Relaxed structures: RbAg2Cl3

The outermost plane of Ag on both faces of a (010) film of RbAg2Cl3 was replaced by Na, Cu or Au. The film has 18 atoms in its cell. They relaxed, at the in-plane lattice that an earlier step gave it.

A (010) film of RbAg2Cl3, about 8 Å thick (on the ordered crystal's own axes), relaxed in PBEsol:
18
Lattice="13.3987 0 0 0 4.2274 0 0 0 18.4648" pbc="T T F"
Cl 4.007 0 6.348
Cl 9.392 0 6.348
Ag 2.497 2.114 6.521
Ag 10.901 2.114 6.521
Cl 0 2.114 6.641
Rb 6.699 2.114 6.729
Rb 0 0 9.232
Ag 4.155 0 9.232
Cl 6.699 0 9.232
Ag 9.244 0 9.232
Cl 2.761 2.114 9.232
Cl 10.638 2.114 9.232
Rb 6.699 2.114 11.736
Cl 0 2.114 11.824
Ag 2.497 2.114 11.944
Ag 10.901 2.114 11.944
Cl 4.007 0 12.116
Cl 9.392 0 12.116

A (010) film of RbAg2Cl3, about 8 Å thick (on the ordered crystal's own axes), with Na for the outermost Ag, relaxed in PBEsol:
18
Lattice="13.3987 0 0 0 4.2274 0 0 0 18.7689" pbc="T T F"
Cl 4.238 0 6.48
Cl 9.161 0 6.48
Na 2.588 2.114 6.629
Na 10.81 2.114 6.629
Cl 0 2.114 6.847
Rb 6.699 2.114 6.91
Rb 0 0 9.384
Ag 4.169 0 9.384
Cl 6.699 0 9.384
Ag 9.23 0 9.384
Cl 2.768 2.114 9.384
Cl 10.631 2.114 9.384
Cl 0 2.114 11.921
Rb 6.699 2.114 11.859
Na 2.588 2.114 12.14
Na 10.81 2.114 12.14
Cl 4.238 0 12.289
Cl 9.161 0 12.289

A (010) film of RbAg2Cl3, about 8 Å thick (on the ordered crystal's own axes), with Cu for the outermost Ag, relaxed in PBEsol:
18
Lattice="13.3987 0 0 0 4.2274 0 0 0 18.7689" pbc="T T F"
Cl 3.429 0 6.681
Cl 9.97 0 6.681
Cl 0 2.114 6.8
Rb 6.699 2.114 6.948
Cu 2.275 2.114 6.997
Cu 11.124 2.114 6.997
Rb 0 0 9.384
Ag 4.119 0 9.384
Cl 6.699 0 9.384
Ag 9.28 0 9.384
Cl 2.694 2.114 9.384
Cl 10.705 2.114 9.384
Cu 2.275 2.114 11.772
Rb 6.699 2.114 11.821
Cu 11.124 2.114 11.772
Cl 0 2.114 11.969
Cl 3.429 0 12.088
Cl 9.97 0 12.088

A (010) film of RbAg2Cl3, about 8 Å thick (on the ordered crystal's own axes), with Au for the outermost Ag, relaxed in PBEsol:
18
Lattice="13.3987 0 0 0 4.2274 0 0 0 18.7689" pbc="T T F"
Cl 3.844 0 6.404
Cl 9.554 0 6.404
Au 2.454 2.114 6.518
Au 10.945 2.114 6.518
Cl 0 2.114 6.795
Rb 6.699 2.114 6.875
Rb 0 0 9.384
Ag 4.134 0 9.384
Cl 6.699 0 9.384
Ag 9.265 0 9.384
Cl 2.828 2.114 9.384
Cl 10.571 2.114 9.384
Rb 6.699 2.114 11.893
Cl 0 2.114 11.974
Au 2.454 2.114 12.25
Au 10.945 2.114 12.25
Cl 3.844 0 12.365
Cl 9.554 0 12.365
